Relaxed structures: I4/mcm TiSb2(112) on F-43m BP(111)A

2 cells of TiSb2(112) on 12 of BP(111)A, with [3-1-1] along [2-1-1]; the film is strained by +1.7% and +0.1% in the plane and −0.5% along its normal. The learned potential PET-MAD placed the film on the substrate, for up to three pairs of terminations. DFT then relaxed up to 6 Å on each side of the interface, with the rest of the substrate held and the rest of the film rigid, and the same atoms of each slab alone.

The interface (108 B, 108 P, 40 Sb and 20 Ti atoms), relaxed in r2SCAN+rVV10:
276
Lattice="9.6031 5.5444 0 -9.6031 5.5444 0 0 0 50.4" pbc="T T F"
B -7.993 6.455 7.603
B -1.591 6.455 7.603
B 4.811 6.455 7.603
P -1.591 2.786 8.205
P 4.811 2.786 8.205
P 1.61 8.33 8.205
P 1.616 2.717 8.398
P -9.545 5.576 8.403
P -6.454 5.596 8.423
P -3.143 5.576 8.403
P -0.052 5.596 8.423
P 3.259 5.576 8.403
P 6.35 5.596 8.423
P -1.585 8.261 8.398
P 4.817 8.261 8.398
B -1.601 1.017 8.97
B -3.129 3.666 8.982
B -0.06 3.663 8.967
B 3.273 3.666 8.982
B 6.343 3.663 8.967
B -4.802 6.561 8.97
B 1.6 6.561 8.97
B 0.072 9.21 8.982
B 3.141 9.207 8.967
B 1.589 0.945 9.357
B -1.612 6.489 9.357
B 4.79 6.489 9.357
P -1.588 0.921 10.998
P -3.197 3.694 10.998
P 0 3.687 10.99
P 3.205 3.694 10.998
P -4.789 6.465 10.998
P 1.613 6.465 10.998
P -3.201 9.231 10.99
P 0.004 9.238 10.998
P 3.201 9.231 10.99
P -7.992 6.47 11.187
P -1.59 6.47 11.187
P 4.812 6.47 11.187
B -3.183 1.847 11.692
B -0.014 1.848 11.699
B -4.8 4.621 11.654
B -1.602 4.602 11.692
B 1.602 4.621 11.654
B 4.801 4.602 11.692
B 8.004 4.621 11.654
B -6.384 7.391 11.692
B -3.215 7.393 11.699
B 0.018 7.391 11.692
B 3.187 7.393 11.699
B 1.599 10.146 11.692
P -3.201 1.848 13.647
P 0 1.848 13.647
P 3.201 1.848 13.647
P -8.003 4.62 13.647
P -4.802 4.62 13.647
P -1.601 4.62 13.647
P 1.6 4.62 13.647
P 4.802 4.62 13.647
P 8.003 4.62 13.647
P -3.201 7.393 13.647
P 0 7.393 13.647
P 3.201 7.393 13.647
B 0 0 14.3
B -4.802 2.772 14.3
B -1.601 2.772 14.3
B 1.6 2.772 14.3
B 4.802 2.772 14.3
B -6.402 5.544 14.3
B -3.201 5.544 14.3
B 0 5.544 14.3
B 3.201 5.544 14.3
B 6.402 5.544 14.3
B -1.601 8.316 14.3
B 1.6 8.316 14.3
P 0 0 16.261
P -4.802 2.772 16.261
P -1.601 2.772 16.261
P 1.6 2.772 16.261
P 4.802 2.772 16.261
P -6.402 5.544 16.261
P -3.201 5.544 16.261
P 0 5.544 16.261
P 3.201 5.544 16.261
P 6.402 5.544 16.261
P -1.601 8.316 16.261
P 1.6 8.316 16.261
B -1.601 0.924 16.914
B 1.6 0.924 16.914
B -6.402 3.696 16.914
B -3.201 3.696 16.914
B 0 3.696 16.914
B 3.201 3.696 16.914
B 6.402 3.696 16.914
B -4.802 6.468 16.914
B -1.601 6.468 16.914
B 1.6 6.468 16.914
B 4.802 6.468 16.914
B 0 9.241 16.914
P -1.601 0.924 18.874
P 1.6 0.924 18.874
P -6.402 3.696 18.874
P -3.201 3.696 18.874
P 0 3.696 18.874
P 3.201 3.696 18.874
P 6.402 3.696 18.874
P -4.802 6.468 18.874
P -1.601 6.468 18.874
P 1.6 6.468 18.874
P 4.802 6.468 18.874
P 0 9.241 18.874
B -3.201 1.848 19.527
B 0 1.848 19.527
B 3.201 1.848 19.527
B -8.003 4.62 19.527
B -4.802 4.62 19.527
B -1.601 4.62 19.527
B 1.6 4.62 19.527
B 4.802 4.62 19.527
B 8.003 4.62 19.527
B -3.201 7.393 19.527
B 0 7.393 19.527
B 3.201 7.393 19.527
P -3.201 1.848 21.488
P 0 1.848 21.488
P 3.201 1.848 21.488
P -8.003 4.62 21.488
P -4.802 4.62 21.488
P -1.601 4.62 21.488
P 1.6 4.62 21.488
P 4.802 4.62 21.488
P 8.003 4.62 21.488
P -3.201 7.393 21.488
P 0 7.393 21.488
P 3.201 7.393 21.488
B 0 0 22.141
B -4.802 2.772 22.141
B -1.601 2.772 22.141
B 1.6 2.772 22.141
B 4.802 2.772 22.141
B -6.402 5.544 22.141
B -3.201 5.544 22.141
B 0 5.544 22.141
B 3.201 5.544 22.141
B 6.402 5.544 22.141
B -1.601 8.316 22.141
B 1.6 8.316 22.141
P 0 0 24.101
P -4.802 2.772 24.101
P -1.601 2.772 24.101
P 1.6 2.772 24.101
P 4.802 2.772 24.101
P -6.402 5.544 24.101
P -3.201 5.544 24.101
P 0 5.544 24.101
P 3.201 5.544 24.101
P 6.402 5.544 24.101
P -1.601 8.316 24.101
P 1.6 8.316 24.101
B -1.601 0.924 24.755
B 1.6 0.924 24.755
B -6.402 3.696 24.755
B -3.201 3.696 24.755
B 0 3.696 24.755
B 3.201 3.696 24.755
B 6.402 3.696 24.755
B -4.802 6.468 24.755
B -1.601 6.468 24.755
B 1.6 6.468 24.755
B 4.802 6.468 24.755
B 0 9.241 24.755
P 1.604 0.927 26.687
P -6.392 3.703 26.717
P -0.012 3.702 26.717
P 3.214 3.687 26.718
P -4.798 6.456 26.723
P -1.604 6.458 26.724
P 1.599 6.47 26.687
P 4.81 6.45 26.715
P 7.992 6.451 26.714
P -0.014 9.231 26.718
P -3.201 3.716 26.766
P 6.405 3.706 26.775
B -0.014 1.835 27.302
B -3.202 1.854 27.348
B -8.017 4.628 27.299
B 1.614 4.627 27.301
B 3.214 7.38 27.305
B -6.394 7.379 27.355
B -3.201 7.384 27.355
B -0.006 7.378 27.355
B -4.807 4.624 27.461
B -1.595 4.625 27.461
B 4.787 4.622 27.452
B -1.584 10.168 27.455
P -0.024 1.852 29.219
P 1.589 4.579 29.211
P 3.223 7.395 29.223
P 1.613 10.123 29.208
P -3.201 1.849 29.315
P -6.407 7.337 29.315
P -3.201 7.325 29.283
P 0.006 7.337 29.315
P -4.814 4.678 29.546
P -1.588 4.679 29.547
P 4.726 4.587 29.568
P -1.519 10.132 29.573
B 6.405 5.482 29.7
B 1.578 2.733 29.774
B 1.622 8.279 29.774
B -1.576 2.738 29.976
B -6.526 5.529 30.022
B 0.125 5.529 30.021
B -4.786 8.197 29.969
B -1.615 8.197 29.969
B 4.777 8.282 29.975
Ti -9.166 5.791 30.918
Ti 2.78 5.78 30.921
Sb 1.637 3.364 31.926
Sb 1.557 8.912 31.925
Ti -5.641 4.806 32.12
Ti -0.768 4.803 32.114
Sb -1.714 2.033 32.246
Sb -4.624 7.502 32.216
Sb -1.778 7.498 32.214
Sb 4.914 7.576 32.245
Sb -7.867 6.477 33.335
Sb 1.464 6.478 33.33
Sb -3.202 4.79 33.765
Sb 6.4 4.965 34.197
Ti -0.773 0.837 34.791
Ti -5.519 6.428 34.799
Ti -0.885 6.426 34.796
Ti 3.97 6.384 34.793
Sb 0.122 3.662 34.885
Sb 3.079 9.208 34.883
Sb 3.093 3.689 34.959
Sb 0.107 9.228 34.96
Sb -3.2 2.423 35.533
Sb -3.2 7.96 35.581
Sb -7.992 6.369 36.586
Sb 1.592 6.369 36.584
Ti -0.801 2.33 37.283
Ti 4.001 2.342 37.281
Sb -4.659 5.125 37.291
Sb -1.745 5.095 37.273
Sb 4.944 5.125 37.291
Sb 7.858 5.095 37.273
Ti -0.801 7.875 37.283
Ti 4.001 7.886 37.281
Sb 1.604 3.865 38.036
Sb 1.604 9.409 38.036
Sb -3.2 2.308 39.039
Sb -3.2 7.852 39.039
Sb 0.148 1.078 39.718
Ti -5.619 3.837 39.718
Ti -0.78 3.836 39.718
Ti 3.984 3.837 39.718
Sb -6.548 6.626 39.72
Sb 0.148 6.622 39.718
Sb 3.055 6.626 39.72
Ti -0.78 9.381 39.718
Sb -3.197 5.338 40.516
Sb 6.406 5.338 40.516
Sb 1.603 3.69 41.607
Sb 1.603 9.234 41.607
Ti -5.582 5.326 42.04
Ti -0.819 5.332 42.041
Ti 4.021 5.326 42.04
Ti 8.784 5.332 42.041
Sb -1.72 2.63 42.308
Sb -4.68 8.169 42.304
Sb -1.72 8.175 42.308
Sb 4.923 8.169 42.304
Sb -7.998 6.298 42.962
Sb 1.605 6.298 42.962

The strained slab of I4/mcm TiSb2(112) alone (40 Sb and 20 Ti atoms), relaxed in r2SCAN+rVV10:
60
Lattice="9.6031 5.5444 0 -9.6031 5.5444 0 0 0 25.6" pbc="T T F"
Sb -5.327 6.162 7.16
Sb -0.527 8.934 7.16
Sb 4.346 7.902 7.75
Sb 1.016 2.587 7.755
Sb -0.455 5.13 7.75
Sb 5.818 5.359 7.756
Ti 3.953 3.255 8.029
Ti -3.206 4.567 8.027
Ti 8.755 6.027 8.029
Ti 1.595 7.339 8.027
Sb -7.827 4.724 8.48
Sb -3.025 7.497 8.48
Sb -2.047 2.515 9.577
Sb 2.755 5.287 9.577
Ti 0.489 1.179 10.365
Ti 5.29 3.952 10.365
Sb -4.816 4.792 10.374
Ti -1.929 5.375 10.361
Sb -6.265 7.289 10.373
Sb -0.014 7.564 10.374
Ti 2.873 8.148 10.361
Sb -1.463 10.061 10.373
Sb 0.601 4.042 11.067
Sb 5.403 6.814 11.067
Sb -7.975 4.636 12.075
Sb -3.173 7.408 12.076
Sb -1.103 1.378 12.811
Ti 1.76 1.942 12.8
Ti -5.452 3.321 12.802
Sb -2.586 3.886 12.793
Sb 3.698 4.15 12.811
Ti 6.561 4.714 12.8
Ti -0.651 6.094 12.802
Sb 2.216 6.659 12.793
Sb -5.326 6.172 13.556
Sb -0.524 8.944 13.556
Sb 0.529 4.005 14.558
Sb 5.331 6.777 14.558
Ti 3.063 2.675 15.238
Ti -4.159 4.093 15.237
Ti 7.865 5.447 15.238
Sb -8.462 6.037 15.239
Sb -2.21 6.29 15.238
Ti 0.643 6.865 15.237
Sb -3.66 8.809 15.239
Sb 2.591 9.062 15.238
Sb -1.649 2.751 16.035
Sb 3.152 5.523 16.035
Sb -5.477 6.083 17.126
Sb -0.676 8.856 17.126
Ti -0.468 0.679 17.559
Ti 4.334 3.451 17.559
Ti -2.844 4.807 17.56
Ti 1.958 7.579 17.56
Sb 1.543 2.881 17.823
Sb 0.069 5.448 17.827
Sb 6.345 5.653 17.823
Sb 4.87 8.22 17.827
Sb -3.219 7.39 18.482
Sb 1.582 10.162 18.482

The interface (108 B, 108 P, 40 Sb and 20 Ti atoms), relaxed in r2SCAN+rVV10:
276
Lattice="9.6031 5.5444 0 -9.6031 5.5444 0 0 0 50.4" pbc="T T F"
P 0.039 0.028 7.495
P 1.603 2.727 7.486
P -6.44 5.571 7.492
P -3.162 5.572 7.495
P -0.038 5.571 7.492
P 3.24 5.572 7.495
P 6.364 5.571 7.492
P -1.598 8.272 7.486
P 4.804 8.272 7.486
B 1.602 0.927 8.316
B -1.599 6.472 8.316
B 4.803 6.472 8.316
B -6.008 3.922 8.353
B -3.59 3.923 8.351
B 0.394 3.922 8.353
B 2.812 3.923 8.351
B -4.801 6.027 8.356
B 1.601 6.027 8.356
B 8.003 6.027 8.356
B -2.807 9.466 8.353
B -0.389 9.467 8.351
P -1.599 0.929 10.234
P 1.601 0.925 10.238
P -6.402 3.696 10.231
P -3.198 3.696 10.23
P 0 3.697 10.231
P 3.204 3.696 10.23
P 6.403 3.697 10.231
P -4.801 6.473 10.234
P -1.6 6.469 10.238
P 1.601 6.473 10.234
P 4.803 6.469 10.238
P 0.003 9.241 10.23
B 0.008 1.846 10.878
B 3.196 1.846 10.878
B -8.001 4.628 10.876
B -4.801 4.621 10.912
B -1.599 4.628 10.876
B 1.601 4.621 10.912
B 4.803 4.628 10.876
B 8.003 4.621 10.912
B -3.193 7.39 10.878
B -0.005 7.391 10.878
B 3.209 7.39 10.878
B 6.397 7.391 10.878
P -3.201 1.848 12.849
P 0 1.848 12.849
P 3.201 1.848 12.849
P -8.003 4.62 12.849
P -4.802 4.62 12.849
P -1.601 4.62 12.849
P 1.6 4.62 12.849
P 4.802 4.62 12.849
P 8.003 4.62 12.849
P -3.201 7.393 12.849
P 0 7.393 12.849
P 3.201 7.393 12.849
B 0 0 13.502
B -4.802 2.772 13.502
B -1.601 2.772 13.502
B 1.6 2.772 13.502
B 4.802 2.772 13.502
B -6.402 5.544 13.502
B -3.201 5.544 13.502
B 0 5.544 13.502
B 3.201 5.544 13.502
B 6.402 5.544 13.502
B -1.601 8.316 13.502
B 1.6 8.316 13.502
P 0 0 15.463
P -4.802 2.772 15.463
P -1.601 2.772 15.463
P 1.6 2.772 15.463
P 4.802 2.772 15.463
P -6.402 5.544 15.463
P -3.201 5.544 15.463
P 0 5.544 15.463
P 3.201 5.544 15.463
P 6.402 5.544 15.463
P -1.601 8.316 15.463
P 1.6 8.316 15.463
B -1.601 0.924 16.116
B 1.6 0.924 16.116
B -6.402 3.696 16.116
B -3.201 3.696 16.116
B 0 3.696 16.116
B 3.201 3.696 16.116
B 6.402 3.696 16.116
B -4.802 6.468 16.116
B -1.601 6.468 16.116
B 1.6 6.468 16.116
B 4.802 6.468 16.116
B 0 9.241 16.116
P -1.601 0.924 18.076
P 1.6 0.924 18.076
P -6.402 3.696 18.076
P -3.201 3.696 18.076
P 0 3.696 18.076
P 3.201 3.696 18.076
P 6.402 3.696 18.076
P -4.802 6.468 18.076
P -1.601 6.468 18.076
P 1.6 6.468 18.076
P 4.802 6.468 18.076
P 0 9.241 18.076
B -3.201 1.848 18.73
B 0 1.848 18.73
B 3.201 1.848 18.73
B -8.003 4.62 18.73
B -4.802 4.62 18.73
B -1.601 4.62 18.73
B 1.6 4.62 18.73
B 4.802 4.62 18.73
B 8.003 4.62 18.73
B -3.201 7.393 18.73
B 0 7.393 18.73
B 3.201 7.393 18.73
P -3.201 1.848 20.69
P 0 1.848 20.69
P 3.201 1.848 20.69
P -8.003 4.62 20.69
P -4.802 4.62 20.69
P -1.601 4.62 20.69
P 1.6 4.62 20.69
P 4.802 4.62 20.69
P 8.003 4.62 20.69
P -3.201 7.393 20.69
P 0 7.393 20.69
P 3.201 7.393 20.69
B 0 0 21.343
B -4.802 2.772 21.343
B -1.601 2.772 21.343
B 1.6 2.772 21.343
B 4.802 2.772 21.343
B -6.402 5.544 21.343
B -3.201 5.544 21.343
B 0 5.544 21.343
B 3.201 5.544 21.343
B 6.402 5.544 21.343
B -1.601 8.316 21.343
B 1.6 8.316 21.343
P 0 0 23.304
P -4.802 2.772 23.304
P -1.601 2.772 23.304
P 1.6 2.772 23.304
P 4.802 2.772 23.304
P -6.402 5.544 23.304
P -3.201 5.544 23.304
P 0 5.544 23.304
P 3.201 5.544 23.304
P 6.402 5.544 23.304
P -1.601 8.316 23.304
P 1.6 8.316 23.304
B -1.601 0.924 23.957
B 1.6 0.924 23.957
B -6.402 3.696 23.957
B -3.201 3.696 23.957
B 0 3.696 23.957
B 3.201 3.696 23.957
B 6.402 3.696 23.957
B -4.802 6.468 23.957
B -1.601 6.468 23.957
B 1.6 6.468 23.957
B 4.802 6.468 23.957
B 0 9.241 23.957
P -6.399 3.696 25.933
P -3.211 3.688 25.92
P 0.008 3.701 25.886
P 3.208 3.688 25.906
P 6.403 3.696 25.934
P -7.988 6.454 25.924
P -4.796 6.468 25.942
P -1.605 6.49 25.923
P 1.597 6.476 25.906
P 4.794 6.464 25.933
P 7.993 6.464 25.92
P 0.003 9.249 25.941
B -0.002 1.849 26.497
B -1.601 4.62 26.491
B 1.611 4.625 26.524
B -4.795 4.614 26.602
B 4.798 4.611 26.57
B 7.999 4.63 26.603
B -6.398 7.392 26.579
B -3.204 7.405 26.622
B 0.003 7.4 26.575
B 3.19 7.392 26.569
B 6.399 7.389 26.593
B 1.612 10.156 26.621
P 0.01 1.856 28.442
P -1.586 4.628 28.432
P 1.605 4.62 28.466
P 4.776 4.581 28.539
P 3.156 7.387 28.538
P -4.794 4.607 28.595
P 7.995 4.632 28.596
P -6.389 7.398 28.557
P -3.214 7.438 28.638
P 0.011 7.4 28.551
P 6.351 7.366 28.647
P 1.633 10.13 28.634
B -1.618 2.766 28.871
B 0.029 0.042 29.15
B 1.582 2.785 29.065
B -3.146 5.546 29.145
B 0.006 5.523 29.058
B 3.191 5.538 29.144
B 6.345 5.501 29.204
B -6.369 5.566 29.216
B -1.563 8.332 29.216
B 4.733 8.289 29.205
B 4.758 2.785 29.272
B 1.591 8.272 29.26
P 0.126 0.515 31.023
P -2.683 5.35 31.011
P 3.06 5.46 31.101
Sb 1.373 2.783 31.322
Sb -0.097 5.351 31.312
Sb 5.869 5.204 31.505
Sb -5.858 5.912 31.485
Sb 4.239 8.011 31.507
Sb -1.02 8.592 31.484
Ti 3.985 3.212 32.188
Ti 1.58 7.37 32.212
Ti -3.653 4.183 32.742
Ti 8.198 5.85 32.748
Sb -8.073 4.765 32.901
Sb -3.116 7.248 32.905
Sb -1.833 2.644 34.088
Sb 2.886 5.356 34.113
Sb -6.31 7.397 34.744
Sb 0.054 7.474 34.749
Ti 5.316 3.994 34.781
Ti 2.928 8.151 34.773
Ti 0.491 1.151 34.887
Ti -1.96 5.394 34.887
Sb -4.93 4.875 34.964
Sb -1.446 9.924 34.96
Sb 5.446 6.835 35.445
Sb 0.641 4.071 35.543
Sb -7.958 4.614 36.519
Sb -3.185 7.432 36.521
Sb -1.079 1.392 37.294
Ti 1.784 1.956 37.283
Ti -5.428 3.335 37.285
Sb -2.561 3.9 37.275
Sb 3.723 4.164 37.294
Ti 6.585 4.728 37.283
Ti -0.626 6.107 37.285
Sb 2.24 6.672 37.275
Sb -5.301 6.185 38.038
Sb -0.5 8.957 38.038
Sb 0.554 4.018 39.041
Sb 5.355 6.791 39.041
Ti 3.088 2.688 39.721
Ti -4.134 4.107 39.72
Ti 7.889 5.461 39.721
Sb -8.437 6.051 39.722
Sb -2.186 6.303 39.72
Ti 0.667 6.879 39.72
Sb -3.636 8.823 39.722
Sb 2.616 9.075 39.72
Sb -1.625 2.764 40.518
Sb 3.177 5.537 40.518
Sb -5.453 6.097 41.609
Sb -0.651 8.869 41.609
Ti -0.443 0.693 42.042
Ti 4.358 3.465 42.042
Ti -2.819 4.821 42.043
Ti 1.982 7.593 42.043
Sb 1.568 2.895 42.306
Sb 0.093 5.462 42.31
Sb 6.369 5.667 42.306
Sb 4.895 8.234 42.31
Sb -7.997 4.631 42.964
Sb -3.195 7.403 42.964

The interface (108 B, 108 P, 40 Sb and 20 Ti atoms), relaxed in r2SCAN+rVV10:
276
Lattice="9.6031 5.5444 0 -9.6031 5.5444 0 0 0 50.4" pbc="T T F"
P 0.039 0.028 7.232
P 1.603 2.727 7.223
P -6.44 5.571 7.229
P -3.162 5.572 7.232
P -0.038 5.571 7.229
P 3.24 5.572 7.232
P 6.364 5.571 7.229
P -1.598 8.272 7.223
P 4.804 8.272 7.223
B 1.602 0.927 8.053
B -6.008 3.922 8.09
B -3.59 3.923 8.088
B 0.394 3.922 8.09
B 2.812 3.923 8.088
B -4.801 6.027 8.093
B 1.601 6.027 8.093
B 8.003 6.027 8.093
B -1.599 6.472 8.053
B 4.803 6.472 8.053
B -2.807 9.466 8.09
B -0.389 9.467 8.088
P -1.599 0.929 9.971
P 1.601 0.925 9.975
P -6.402 3.696 9.969
P -3.198 3.696 9.968
P 0 3.697 9.969
P 3.204 3.696 9.968
P 6.403 3.697 9.969
P -4.801 6.473 9.971
P -1.6 6.469 9.975
P 1.601 6.473 9.971
P 4.803 6.469 9.975
P 0.003 9.241 9.968
B 0.008 1.846 10.615
B 3.196 1.846 10.616
B -8.001 4.628 10.613
B -4.801 4.621 10.649
B -1.599 4.628 10.613
B 1.601 4.621 10.649
B 4.803 4.628 10.613
B 8.003 4.621 10.649
B -3.193 7.39 10.615
B -0.005 7.391 10.616
B 3.209 7.39 10.615
B 6.397 7.391 10.616
P -3.201 1.848 12.586
P 0 1.848 12.586
P 3.201 1.848 12.586
P -8.003 4.62 12.586
P -4.802 4.62 12.586
P -1.601 4.62 12.586
P 1.6 4.62 12.586
P 4.802 4.62 12.586
P 8.003 4.62 12.586
P -3.201 7.393 12.586
P 0 7.393 12.586
P 3.201 7.393 12.586
B 0 0 13.239
B -4.802 2.772 13.239
B -1.601 2.772 13.239
B 1.6 2.772 13.239
B 4.802 2.772 13.239
B -6.402 5.544 13.239
B -3.201 5.544 13.239
B 0 5.544 13.239
B 3.201 5.544 13.239
B 6.402 5.544 13.239
B -1.601 8.316 13.239
B 1.6 8.316 13.239
P 0 0 15.2
P -4.802 2.772 15.2
P -1.601 2.772 15.2
P 1.6 2.772 15.2
P 4.802 2.772 15.2
P -6.402 5.544 15.2
P -3.201 5.544 15.2
P 0 5.544 15.2
P 3.201 5.544 15.2
P 6.402 5.544 15.2
P -1.601 8.316 15.2
P 1.6 8.316 15.2
B -1.601 0.924 15.853
B 1.6 0.924 15.853
B -6.402 3.696 15.853
B -3.201 3.696 15.853
B 0 3.696 15.853
B 3.201 3.696 15.853
B 6.402 3.696 15.853
B -4.802 6.468 15.853
B -1.601 6.468 15.853
B 1.6 6.468 15.853
B 4.802 6.468 15.853
B 0 9.241 15.853
P -1.601 0.924 17.813
P 1.6 0.924 17.813
P -6.402 3.696 17.813
P -3.201 3.696 17.813
P 0 3.696 17.813
P 3.201 3.696 17.813
P 6.402 3.696 17.813
P -4.802 6.468 17.813
P -1.601 6.468 17.813
P 1.6 6.468 17.813
P 4.802 6.468 17.813
P 0 9.241 17.813
B -3.201 1.848 18.467
B 0 1.848 18.467
B 3.201 1.848 18.467
B -8.003 4.62 18.467
B -4.802 4.62 18.467
B -1.601 4.62 18.467
B 1.6 4.62 18.467
B 4.802 4.62 18.467
B 8.003 4.62 18.467
B -3.201 7.393 18.467
B 0 7.393 18.467
B 3.201 7.393 18.467
P -3.201 1.848 20.427
P 0 1.848 20.427
P 3.201 1.848 20.427
P -8.003 4.62 20.427
P -4.802 4.62 20.427
P -1.601 4.62 20.427
P 1.6 4.62 20.427
P 4.802 4.62 20.427
P 8.003 4.62 20.427
P -3.201 7.393 20.427
P 0 7.393 20.427
P 3.201 7.393 20.427
B 0 0 21.081
B -4.802 2.772 21.081
B -1.601 2.772 21.081
B 1.6 2.772 21.081
B 4.802 2.772 21.081
B -6.402 5.544 21.081
B -3.201 5.544 21.081
B 0 5.544 21.081
B 3.201 5.544 21.081
B 6.402 5.544 21.081
B -1.601 8.316 21.081
B 1.6 8.316 21.081
P 0 0 23.041
P -4.802 2.772 23.041
P -1.601 2.772 23.041
P 1.6 2.772 23.041
P 4.802 2.772 23.041
P -6.402 5.544 23.041
P -3.201 5.544 23.041
P 0 5.544 23.041
P 3.201 5.544 23.041
P 6.402 5.544 23.041
P -1.601 8.316 23.041
P 1.6 8.316 23.041
B -1.601 0.924 23.694
B 1.6 0.924 23.694
B -6.402 3.696 23.694
B -3.201 3.696 23.694
B 0 3.696 23.694
B 3.201 3.696 23.694
B 6.402 3.696 23.694
B -4.802 6.468 23.694
B -1.601 6.468 23.694
B 1.6 6.468 23.694
B 4.802 6.468 23.694
B 0 9.241 23.694
P 0.005 3.711 25.631
P -7.995 6.465 25.616
P -4.801 6.469 25.649
P 7.993 6.471 25.637
P -3.21 3.683 25.683
P 3.208 3.704 25.652
P 6.39 3.71 25.67
P -1.606 6.45 25.667
P 1.602 6.479 25.658
P 4.788 6.46 25.71
P -0.01 9.248 25.658
P 3.19 9.239 25.693
B 0.016 1.858 26.177
B 3.195 1.855 26.255
B -8.021 4.639 26.316
B -4.809 4.622 26.325
B -1.595 4.584 26.342
B 1.609 4.635 26.277
B 7.997 4.636 26.304
B -3.203 7.401 26.283
B -0.004 7.388 26.276
B 6.397 7.382 26.34
B 4.782 4.61 26.392
B 3.185 7.392 26.384
P 0.031 1.857 28.065
P 3.169 1.829 28.186
P -3.185 7.375 28.243
P -0.046 7.392 28.245
P -4.824 4.627 28.321
P 1.596 4.629 28.25
P 7.981 4.627 28.266
P 1.559 10.185 28.322
P -1.59 4.525 28.385
P 4.758 4.569 28.442
P 6.4 7.339 28.357
P 3.151 7.386 28.459
B -0.019 5.536 28.668
B 1.579 2.786 28.791
B 4.793 8.318 28.762
B -0.063 0.111 28.888
B -1.505 2.588 28.938
B -3.169 5.533 28.892
B -6.429 5.578 28.921
B -4.832 8.205 28.912
B -1.586 8.34 28.873
B 1.496 8.33 28.938
B 6.376 5.489 28.982
B 3.132 5.511 29.099
P -0.745 1.261 30.494
P -3.222 5.562 30.821
Ti -7.763 5.555 30.932
Sb -5.251 6.965 30.967
Ti -2.413 8.078 30.953
Sb 1.5 2.934 31.105
P 2.606 5.323 31.06
Sb 0.451 8.696 31.07
Sb 6.801 5.592 31.31
Sb -6.187 3.659 32.423
Sb -1.386 6.239 32.711
Ti 0.954 4.839 33.125
Sb 3.954 5.527 33.217
Sb -1.08 2.794 33.332
Ti 5.812 7.689 33.284
Ti -1.413 9.137 33.318
Sb 0.438 0.312 33.429
Ti -6.358 6.408 33.419
Sb -4.254 8.55 33.381
Sb 1.176 7.799 33.926
Sb -3.739 5.03 34.047
Sb 2.101 2.902 34.987
Sb 6.937 5.645 35.008
Sb -0.574 5.117 35.746
Ti 2.28 5.708 35.705
Ti -0.139 9.84 35.749
Ti -2.564 2.947 35.805
Sb -6.872 4.87 35.787
Ti -4.958 7.083 35.761
Sb -2.046 7.65 35.766
Sb 4.196 7.887 35.751
Sb -0.025 1.635 36.499
Sb 4.775 4.396 36.494
Sb -3.786 4.982 37.468
Sb 1.015 7.754 37.468
Ti -1.227 3.648 38.209
Sb 1.642 4.244 38.239
Ti -8.486 5.071 38.201
Ti 3.574 6.42 38.209
Sb 6.444 7.016 38.239
Sb -6.548 7.263 38.181
Ti -3.684 7.843 38.201
Sb -1.747 10.036 38.181
Sb -5.938 3.706 38.919
Sb -1.136 6.478 38.919
Sb -0.136 1.559 40.132
Sb 4.666 4.331 40.132
Ti -7.14 5.732 40.556
Sb -4.271 6.286 40.568
Ti -2.338 8.505 40.556
Sb 0.53 9.058 40.568
Sb -2.77 3.805 40.708
Ti 0.022 4.451 40.663
Sb 2.032 6.577 40.708
Ti 4.824 7.223 40.663
Sb 2.346 2.957 41.538
Sb 7.147 5.729 41.538
Sb -5.727 3.728 42.442
Sb -0.926 6.5 42.442
Ti -6 6.371 42.822
Ti -1.199 9.143 42.822
Sb -8.339 4.971 43.221
Sb -3.537 7.744 43.221

The strained slab of I4/mcm TiSb2(112) alone (40 Sb and 20 Ti atoms), relaxed in r2SCAN+rVV10:
60
Lattice="9.6031 5.5444 0 -9.6031 5.5444 0 0 0 25.6" pbc="T T F"
Sb -5.044 7.142 6.554
Sb -0.242 9.914 6.554
Ti -7.4 5.827 6.913
Ti -2.598 8.599 6.913
Sb 1.968 2.927 7.274
Sb 6.769 5.7 7.274
Sb -6.156 3.684 8.237
Sb -1.354 6.456 8.237
Ti -3.739 2.207 9.089
Sb -0.981 2.86 9.085
Ti 1.063 4.979 9.089
Sb 3.821 5.632 9.085
Sb 0.521 0.373 9.238
Sb 5.323 3.145 9.238
Ti -6.252 6.492 9.204
Ti -1.45 9.264 9.204
Sb -3.648 5.087 9.648
Sb 1.154 7.859 9.648
Sb 2.139 2.929 10.874
Sb 6.941 5.702 10.874
Sb -0.611 5.151 11.543
Sb 4.191 7.923 11.543
Ti -2.549 2.991 11.583
Sb -6.842 4.904 11.568
Ti 2.252 5.763 11.583
Ti -4.914 7.111 11.583
Sb -2.04 7.676 11.568
Ti -0.113 9.883 11.583
Sb -0.028 1.65 12.329
Sb 4.773 4.422 12.329
Sb -3.775 5.01 13.287
Sb 1.026 7.782 13.287
Ti -1.217 3.675 14.028
Ti -8.475 5.098 14.019
Ti 3.585 6.448 14.028
Sb -6.538 7.291 14
Ti -3.674 7.87 14.019
Sb -1.736 10.063 14
Sb 1.653 4.271 14.057
Sb 6.454 7.044 14.057
Sb -5.927 3.733 14.738
Sb -1.125 6.506 14.738
Sb -0.125 1.587 15.95
Sb 4.676 4.359 15.95
Ti -7.129 5.76 16.375
Sb -4.261 6.314 16.387
Ti -2.327 8.532 16.375
Sb 0.541 9.086 16.387
Sb -2.759 3.832 16.527
Ti 0.033 4.478 16.482
Sb 2.043 6.605 16.527
Ti 4.835 7.251 16.482
Sb 2.356 2.984 17.357
Sb 7.158 5.757 17.357
Sb -5.717 3.756 18.261
Sb -0.915 6.528 18.261
Ti -5.99 6.399 18.641
Ti -1.188 9.171 18.641
Sb -8.328 4.999 19.039
Sb -3.527 7.771 19.039
